Relaxed structures: I41md TaP(001) on Pm-3m Ti3InN(100)

8 cells of TaP(001) on 5 of Ti3InN(100), with [110] along [012]; the film is strained by −0.4% and −0.4% in the plane and +0.6% along its normal. The learned potential PET-MAD placed the film on the substrate, for up to three pairs of terminations. DFT then relaxed up to 6 Å on each side of the interface, with the rest of the substrate held and the rest of the film rigid, and the same atoms of each slab alone.

The interface (15 In, 15 N, 40 P, 40 Ta and 45 Ti atoms), relaxed in r2SCAN+rVV10:
155
Lattice="4.1785 8.3571 0 -8.3571 4.1785 0 0 0 38.4" pbc="T T F"
In -4.18 4.176 6.674
In -0.001 4.176 6.674
In -4.18 8.355 6.674
In -0.001 8.355 6.674
In 4.177 8.355 6.674
Ti -2.09 2.089 6.862
Ti -6.269 6.268 6.862
Ti -2.09 6.268 6.862
Ti 2.088 6.268 6.862
Ti -2.09 10.447 6.862
Ti -0.004 2.088 8.791
Ti -6.266 4.18 8.795
Ti -2.088 4.18 8.795
Ti 2.091 4.18 8.795
Ti -4.183 6.267 8.791
Ti -0.005 6.267 8.791
Ti -2.088 8.359 8.795
Ti 2.091 8.359 8.795
Ti -4.183 10.445 8.791
Ti -0.005 10.445 8.791
N -2.092 2.091 8.915
N -6.271 6.269 8.915
N -2.092 6.269 8.915
N 2.086 6.269 8.915
N -2.092 10.448 8.915
In 0.001 0.003 10.941
In -4.178 4.181 10.941
In 0.001 4.181 10.941
In -4.178 8.36 10.941
In 0.001 8.36 10.941
Ti -2.086 2.092 10.952
Ti -6.265 6.27 10.952
Ti -2.086 6.27 10.952
Ti 2.092 6.27 10.952
Ti -2.086 10.449 10.952
Ti 0.001 2.094 13
Ti -6.297 4.176 13.04
Ti 2.072 4.18 12.988
N -2.082 6.261 13.049
Ti 0.01 6.3 12.994
N 2.101 6.273 13.002
Ti -2.067 8.355 12.998
Ti 2.119 8.366 13.006
Ti -4.166 10.417 12.984
N -2.083 10.445 13.049
Ti 0.005 10.421 13.042
N -2.092 2.097 13.053
Ti -2.053 4.18 13.052
N -6.265 6.269 13.051
Ti -4.174 6.307 13.052
In -4.19 4.168 14.985
Ti 2.117 6.242 15.033
Ti -1.934 2.061 15.13
In 0.034 4.206 15.127
Ti -6.398 6.332 15.118
Ti -1.999 6.419 15.11
In 4.171 8.35 15.114
In -4.171 8.364 15.112
Ti -2.11 10.321 15.122
In 0.053 8.359 15.154
Ti -2.164 4.372 16.936
Ti -4.262 6.176 16.944
Ti -3.979 2.183 17.034
Ti -6.263 4.088 16.99
N 2.118 6.259 17
N -2.166 6.354 17.245
Ti -4.087 10.505 17.243
N -2.004 2.246 17.284
N -6.268 6.194 17.256
Ti 2.038 8.346 17.32
N -1.922 10.477 17.271
Ti 0.041 6.072 17.38
Ti -5.956 8.337 17.441
Ti 0.044 2.261 17.611
Ti -1.949 8.393 17.611
Ta -2.066 3.225 19.367
Ta -6.136 5.49 19.351
Ta -3.012 6.402 19.368
Ta -1.033 10.632 19.39
Ta 1.066 4.415 19.631
Ta 0.145 7.539 19.584
Ta 3.302 8.454 19.6
Ta -4.15 9.583 19.655
P 0.077 2.261 20.327
P -4.106 4.348 20.33
P -2.017 8.523 20.333
P -1.018 5.4 20.364
P -5.141 7.483 20.376
P 1.137 9.59 20.402
P -2.982 11.69 20.39
P 2.153 6.453 20.485
Ta -3.584 2.809 22.282
Ta -0.441 3.836 22.274
Ta -7.756 4.883 22.281
Ta -4.612 5.909 22.274
Ta -1.482 6.971 22.271
Ta 1.646 8.033 22.339
Ta -5.655 9.038 22.333
Ta -2.52 10.099 22.294
P -1.48 1.767 23.239
P -5.667 3.839 23.243
P -2.527 4.882 23.236
P -6.712 6.953 23.235
P -3.562 8.001 23.239
P -0.445 9.063 23.242
P 0.599 5.918 23.25
P -4.608 11.152 23.254
Ta 0.084 2.267 25.137
Ta -4.095 4.357 25.137
Ta -0.961 5.401 25.137
Ta 2.173 6.446 25.137
Ta -5.139 7.49 25.137
Ta -2.005 8.535 25.137
Ta 1.129 9.58 25.137
Ta -3.05 11.669 25.137
P -2.005 3.313 26.091
P 1.129 4.357 26.091
P -6.183 5.402 26.091
P -3.049 6.447 26.091
P 0.085 7.491 26.091
P 3.218 8.536 26.091
P -4.094 9.581 26.091
P -0.96 10.625 26.091
Ta -1.478 1.745 27.968
Ta -5.657 3.835 27.968
Ta -2.523 4.879 27.968
Ta 0.611 5.924 27.968
Ta -6.702 6.968 27.968
Ta -3.568 8.013 27.968
Ta -0.434 9.058 27.968
Ta -4.612 11.147 27.968
P -3.567 2.79 28.944
P -0.433 3.834 28.944
P -7.746 4.879 28.944
P -4.612 5.923 28.944
P -1.478 6.968 28.944
P 1.656 8.013 28.944
P -5.656 9.057 28.944
P -2.522 10.102 28.944
Ta -1.996 3.308 30.884
Ta 1.138 4.352 30.884
Ta -6.174 5.397 30.884
Ta -3.04 6.441 30.884
Ta 0.094 7.486 30.884
Ta 3.227 8.531 30.884
Ta -4.085 9.575 30.884
Ta -0.951 10.62 30.884
P 0.09 2.264 31.808
P -4.089 4.353 31.808
P -0.955 5.397 31.808
P 2.179 6.442 31.808
P -5.133 7.487 31.808
P -2 8.531 31.808
P 1.134 9.576 31.808
P -3.044 11.665 31.808

The strained slab of I41md TaP(001) alone (40 P and 40 Ta atoms), relaxed in r2SCAN+rVV10:
80
Lattice="4.1785 8.3571 0 -8.3571 4.1785 0 0 0 25.6" pbc="T T F"
Ta -1.98 3.295 6.612
Ta 1.156 4.338 6.612
Ta -6.158 5.384 6.612
Ta -3.022 6.428 6.612
Ta 0.11 7.473 6.612
Ta 3.245 8.517 6.612
Ta -4.069 9.563 6.612
Ta -0.933 10.606 6.612
P 0.11 2.25 7.452
P -4.069 4.339 7.452
P -0.933 5.383 7.452
P 2.199 6.428 7.452
P -5.112 7.473 7.452
P -1.979 8.518 7.452
P 1.156 9.562 7.452
P -3.023 11.651 7.452
Ta -3.546 2.772 9.351
Ta -0.412 3.817 9.351
Ta -7.724 4.861 9.351
Ta -4.59 5.906 9.351
Ta -1.456 6.951 9.351
Ta 1.678 7.995 9.351
Ta -5.635 9.04 9.351
Ta -2.501 10.085 9.351
P -1.456 1.727 10.311
P -5.635 3.817 10.311
P -2.501 4.861 10.31
P 0.633 5.906 10.311
P -6.679 6.951 10.31
P -3.546 7.995 10.311
P -0.412 9.04 10.31
P -4.59 11.129 10.311
Ta 0.111 2.249 12.197
Ta -4.068 4.339 12.197
Ta -0.934 5.383 12.197
Ta 2.2 6.428 12.197
Ta -5.112 7.473 12.197
Ta -1.979 8.517 12.197
Ta 1.155 9.562 12.197
Ta -3.023 11.651 12.197
P -1.978 3.295 13.151
P 1.156 4.339 13.151
P -6.157 5.384 13.151
P -3.023 6.429 13.151
P 0.111 7.473 13.151
P 3.245 8.518 13.151
P -4.067 9.562 13.151
P -0.934 10.607 13.151
Ta -1.452 1.727 15.029
Ta -5.63 3.817 15.029
Ta -2.497 4.861 15.029
Ta 0.637 5.906 15.029
Ta -6.675 6.95 15.029
Ta -3.541 7.995 15.029
Ta -0.407 9.04 15.029
Ta -4.586 11.129 15.029
P -3.54 2.772 16.004
P -0.406 3.816 16.004
P -7.719 4.861 16.004
P -4.585 5.905 16.004
P -1.451 6.95 16.004
P 1.683 7.995 16.004
P -5.63 9.039 16.004
P -2.496 10.084 16.004
Ta -1.969 3.289 17.945
Ta 1.165 4.334 17.945
Ta -6.148 5.379 17.945
Ta -3.014 6.423 17.945
Ta 0.12 7.468 17.945
Ta 3.254 8.513 17.945
Ta -4.058 9.557 17.945
Ta -0.924 10.602 17.945
P 0.116 2.246 18.868
P -4.062 4.335 18.868
P -0.928 5.38 18.868
P 2.206 6.424 18.868
P -5.107 7.469 18.868
P -1.973 8.513 18.868
P 1.161 9.558 18.868
P -3.018 11.647 18.868

The interface (15 In, 15 N, 40 P, 40 Ta and 45 Ti atoms), relaxed in r2SCAN+rVV10:
155
Lattice="4.1785 8.3571 0 -8.3571 4.1785 0 0 0 38.4" pbc="T T F"
N -2.089 2.086 6.61
N -6.268 6.265 6.61
N -2.089 6.265 6.61
N 2.089 6.265 6.61
N -2.089 10.444 6.61
Ti -0.004 2.089 6.863
Ti -6.272 4.175 6.865
Ti -2.093 4.175 6.865
Ti 2.086 4.175 6.865
Ti -4.182 6.267 6.863
Ti -0.004 6.267 6.863
Ti -2.093 8.354 6.865
Ti 2.086 8.354 6.865
Ti -4.182 10.446 6.863
Ti -0.004 10.446 6.863
Ti -2.092 2.091 8.839
Ti -6.271 6.269 8.839
Ti -2.092 6.269 8.839
Ti 2.086 6.269 8.839
Ti -2.092 10.448 8.839
In -0.003 0.002 8.853
In -4.181 4.18 8.853
In -0.003 4.18 8.853
In -4.181 8.359 8.853
In -0.003 8.359 8.853
N -2.095 2.092 10.944
Ti -0.008 2.086 10.919
Ti -6.268 4.182 10.919
Ti -2.09 4.182 10.919
Ti 2.089 4.182 10.919
N -6.273 6.27 10.944
Ti -4.186 6.265 10.919
N -2.095 6.27 10.944
Ti -0.008 6.265 10.919
N 2.084 6.27 10.944
Ti -2.09 8.36 10.919
Ti 2.089 8.36 10.919
Ti -4.186 10.443 10.919
N -2.095 10.449 10.944
Ti -0.008 10.443 10.919
In -4.161 4.179 13.006
In -0.024 4.182 13.007
Ti -6.274 6.268 12.961
Ti 2.091 6.251 13.049
In 4.165 8.344 12.998
In -4.176 8.369 12.998
In -0.005 8.357 13.043
Ti -2.104 10.463 13.046
Ti -2.084 2.108 13.059
Ti -2.103 6.251 13.06
Ti -0.055 2.085 15.046
Ti -6.282 4.135 15.032
Ti 2.092 4.222 15.036
N -6.273 6.267 14.984
Ti -4.226 2.183 15.093
Ti 0.037 6.184 15.101
Ti -4.13 6.275 15.05
Ti -2.168 8.312 15.075
Ti 2.155 8.408 15.075
Ti -4.189 10.445 15.141
N -2.121 2.106 15.25
Ti -2.09 4.181 15.199
N 2.088 6.294 15.23
N -2.104 10.422 15.222
N -2.066 6.255 15.253
In -0.008 8.365 16.761
Ti -6.274 6.266 16.96
In -8.138 4.166 17.214
In -4.191 4.429 17.238
In -4.41 8.372 17.227
In 0.004 3.918 17.251
Ti -2.584 2.046 17.416
Ti -1.592 6.316 17.421
Ti 2.023 6.715 17.393
Ti -2.031 10.027 17.39
Ta -2.086 4.186 19.418
Ta -4.173 10.456 19.429
Ta -0.999 1.07 19.507
Ta -5.217 3.169 19.542
Ta 1.046 5.205 19.537
Ta -3.165 7.309 19.514
Ta 0.006 8.364 19.471
Ta -6.26 6.277 19.589
P -3.114 2.091 20.312
P -1.054 6.28 20.313
P 2.095 7.32 20.306
P -2.083 9.414 20.308
P -0.024 3.136 20.415
P -7.315 4.165 20.401
P -4.143 5.24 20.408
P -5.212 8.39 20.4
Ta -1.572 7.841 22.244
Ta 1.583 8.892 22.243
Ta 0.524 1.573 22.307
Ta -3.64 3.652 22.275
Ta -0.527 4.725 22.276
Ta 2.616 5.773 22.262
Ta -4.691 6.803 22.305
Ta -2.606 10.961 22.264
P -1.566 2.621 23.229
P 1.566 3.682 23.233
P -5.733 4.695 23.233
P -2.602 5.756 23.229
P 0.522 6.816 23.21
P 3.66 7.841 23.226
P -3.65 8.893 23.226
P -0.511 9.917 23.209
Ta -3.129 2.099 25.116
Ta 0.005 3.144 25.116
Ta -7.307 4.189 25.116
Ta -4.173 5.233 25.116
Ta -1.039 6.278 25.116
Ta 2.095 7.323 25.116
Ta -5.218 8.367 25.116
Ta -2.084 9.412 25.116
P -1.039 1.056 26.07
P -5.217 3.145 26.07
P -2.083 4.189 26.07
P 1.05 5.234 26.07
P -6.262 6.279 26.07
P -3.128 7.323 26.07
P 0.006 8.368 26.07
P -4.173 10.457 26.07
Ta -1.557 2.622 27.948
Ta 1.577 3.667 27.948
Ta -5.736 4.711 27.948
Ta -2.602 5.756 27.948
Ta 0.532 6.801 27.948
Ta 3.666 7.845 27.948
Ta -3.646 8.89 27.948
Ta -0.513 9.934 27.948
P 0.533 1.577 28.923
P -3.646 3.666 28.923
P -0.512 4.711 28.923
P 2.622 5.756 28.923
P -4.69 6.8 28.923
P -1.556 7.845 28.923
P 1.578 8.89 28.923
P -2.601 10.979 28.923
Ta -1.03 1.05 30.863
Ta -5.208 3.14 30.863
Ta -2.074 4.184 30.863
Ta 1.06 5.229 30.863
Ta -6.253 6.274 30.863
Ta -3.119 7.318 30.863
Ta 0.015 8.363 30.863
Ta -4.164 10.452 30.863
P -3.123 2.096 31.787
P 0.011 3.14 31.787
P -7.301 4.185 31.787
P -4.167 5.23 31.787
P -1.034 6.274 31.787
P 2.1 7.319 31.787
P -5.212 8.364 31.787
P -2.078 9.408 31.787
